Relaxed structures: Im-3m Li(100) on Cmcm ScSi(001)

8 cells of Li(100) on 5 of ScSi(001), with [011] along [010]; the film is strained by +1.4% and +0.6% in the plane and −1.5% along its normal. The learned potential PET-MAD placed the film on the substrate, for up to three pairs of terminations. DFT then relaxed up to 6 Å on each side of the interface, with the rest of the substrate held and the rest of the film rigid, and the same atoms of each slab alone.

The interface (Li56Sc35Si35), relaxed in r2SCAN+rVV10:
126
Lattice="0 9.8849 0 -9.965 4.9425 0 0 0 35.84" pbc="T T F"
Si -7.972 5.537 6.526
Si -3.986 5.537 6.526
Si 0.001 5.537 6.526
Si -5.979 10.48 6.526
Si -1.992 10.48 6.526
Sc -5.98 3.578 6.65
Sc -1.994 3.578 6.65
Sc -7.973 8.52 6.65
Sc -3.987 8.52 6.65
Sc -0.001 8.52 6.65
Sc 0.001 1.357 8.403
Si -7.972 4.139 8.436
Si -3.986 4.139 8.436
Si 0.001 4.139 8.436
Sc -5.978 6.299 8.403
Sc -1.992 6.299 8.403
Si -5.979 9.082 8.436
Si -1.992 9.082 8.436
Sc -7.971 11.242 8.403
Sc -3.985 11.242 8.403
Sc -5.979 3.53 10.267
Sc -1.993 3.53 10.267
Si -7.972 5.711 10.268
Si -3.986 5.711 10.268
Si 0 5.711 10.268
Sc -7.972 8.473 10.267
Sc -3.986 8.473 10.267
Sc 0 8.473 10.267
Si -5.979 10.654 10.268
Si -1.993 10.654 10.268
Sc 0 1.376 12.082
Si -7.972 4.145 12.082
Si -3.986 4.145 12.082
Si 0 4.145 12.082
Sc -5.979 6.319 12.082
Sc -1.993 6.319 12.082
Si -5.979 9.088 12.082
Si -1.993 9.088 12.082
Sc -7.972 11.261 12.082
Sc -3.986 11.261 12.082
Sc -5.981 3.564 13.93
Sc -1.998 3.556 13.92
Si -7.974 5.738 13.905
Si -3.985 5.738 13.906
Sc -7.968 8.508 13.933
Sc -3.994 8.508 13.934
Sc 0 8.499 13.919
Si -9.963 10.677 13.913
Si -5.981 10.68 13.923
Si -1.998 10.678 13.913
Si -7.978 4.141 15.747
Si -3.985 4.142 15.749
Si -0.011 4.117 15.745
Si -1.986 9.06 15.745
Sc -0.005 1.352 15.761
Sc -5.979 6.303 15.768
Sc -1.988 6.294 15.762
Si -5.981 9.08 15.782
Sc -7.977 11.235 15.794
Sc -3.983 11.234 15.793
Sc -2.009 3.511 17.513
Sc -5.98 3.554 17.505
Sc -7.99 8.478 17.538
Sc -3.969 8.48 17.54
Sc -9.952 13.396 17.508
Si -7.993 5.634 17.628
Si -3.963 5.638 17.631
Si -0.037 5.557 17.634
Si -1.955 10.503 17.637
Si -5.98 10.553 17.702
Li -8.067 11.2 18.932
Li -3.9 11.192 18.927
Li -0.064 1.488 19.034
Li -5.982 6.357 18.955
Li -1.927 6.421 19.041
Li -8.006 4.399 19.818
Li -3.963 4.399 19.821
Li -0.255 4.46 20.15
Li -5.984 9.291 20.099
Li -1.727 9.402 20.143
Li -5.973 12.062 20.309
Li -8.02 7.26 20.814
Li -3.946 7.271 20.8
Li -2.849 2.359 21.173
Li -9.026 12.25 21.256
Li -5.981 4.898 21.631
Li -0.556 2.423 22.54
Li -1.441 7.364 22.501
Li -8.196 9.789 22.526
Li -3.736 9.828 22.51
Li -8.707 4.907 22.7
Li -3.22 4.868 22.68
Li -5.969 7.486 22.802
Li -5.951 12.207 22.909
Li -3.471 2.42 24.498
Li -5.962 4.892 24.498
Li -0.98 4.892 24.498
Li -8.454 7.363 24.498
Li -3.471 7.363 24.498
Li -5.962 9.834 24.498
Li -0.98 9.834 24.498
Li -8.454 12.305 24.498
Li -0.982 2.422 26.159
Li -8.456 4.894 26.159
Li -3.473 4.894 26.159
Li -5.965 7.365 26.159
Li -0.982 7.365 26.159
Li -8.456 9.836 26.159
Li -3.473 9.836 26.159
Li -5.965 12.307 26.159
Li -3.474 2.427 27.801
Li -5.966 4.899 27.801
Li -0.983 4.899 27.801
Li -8.457 7.37 27.801
Li -3.474 7.37 27.801
Li -5.966 9.841 27.801
Li -0.983 9.841 27.801
Li -8.457 12.312 27.801
Li -0.987 2.429 29.623
Li -8.46 4.9 29.623
Li -3.478 4.9 29.623
Li -5.969 7.371 29.623
Li -0.987 7.371 29.623
Li -8.46 9.843 29.623
Li -3.478 9.843 29.623
Li -5.969 12.314 29.623

The strained slab of Im-3m Li(100) alone (Li56), relaxed in r2SCAN+rVV10:
56
Lattice="0 9.8849 0 -9.965 4.9425 0 0 0 24" pbc="T T F"
Li -0.993 2.445 6.913
Li -8.47 4.926 6.895
Li -3.478 4.911 6.896
Li -5.97 7.384 6.91
Li -0.975 7.371 6.895
Li -8.466 9.834 6.916
Li -3.467 9.844 6.896
Li -5.979 12.321 6.882
Li -3.49 2.437 8.706
Li -5.968 4.897 8.708
Li -0.988 4.91 8.715
Li -8.458 7.371 8.723
Li -3.467 7.375 8.715
Li -0.978 9.847 8.711
Li -5.956 9.861 8.709
Li -8.449 12.325 8.709
Li -0.986 2.435 10.342
Li -3.477 4.901 10.348
Li -5.96 7.377 10.339
Li -0.973 7.376 10.347
Li -8.453 9.846 10.345
Li -3.467 9.847 10.345
Li -8.452 4.902 10.351
Li -5.964 12.313 10.354
Li -3.468 2.427 11.993
Li -5.959 4.899 11.993
Li -0.977 4.899 11.993
Li -8.45 7.37 11.993
Li -3.468 7.37 11.993
Li -5.959 9.841 11.993
Li -0.977 9.841 11.993
Li -8.45 12.312 11.993
Li -0.979 2.429 13.654
Li -8.453 4.901 13.654
Li -3.47 4.901 13.654
Li -5.962 7.372 13.654
Li -0.979 7.372 13.654
Li -8.453 9.843 13.654
Li -3.47 9.843 13.654
Li -5.962 12.314 13.654
Li -3.471 2.434 15.296
Li -5.963 4.905 15.296
Li -0.98 4.905 15.296
Li -8.454 7.377 15.296
Li -3.471 7.377 15.296
Li -5.963 9.848 15.296
Li -0.98 9.848 15.296
Li -8.454 12.319 15.296
Li -0.984 2.436 17.118
Li -8.457 4.907 17.118
Li -3.475 4.907 17.118
Li -5.966 7.378 17.118
Li -0.984 7.378 17.118
Li -8.457 9.85 17.118
Li -3.475 9.85 17.118
Li -5.966 12.321 17.118
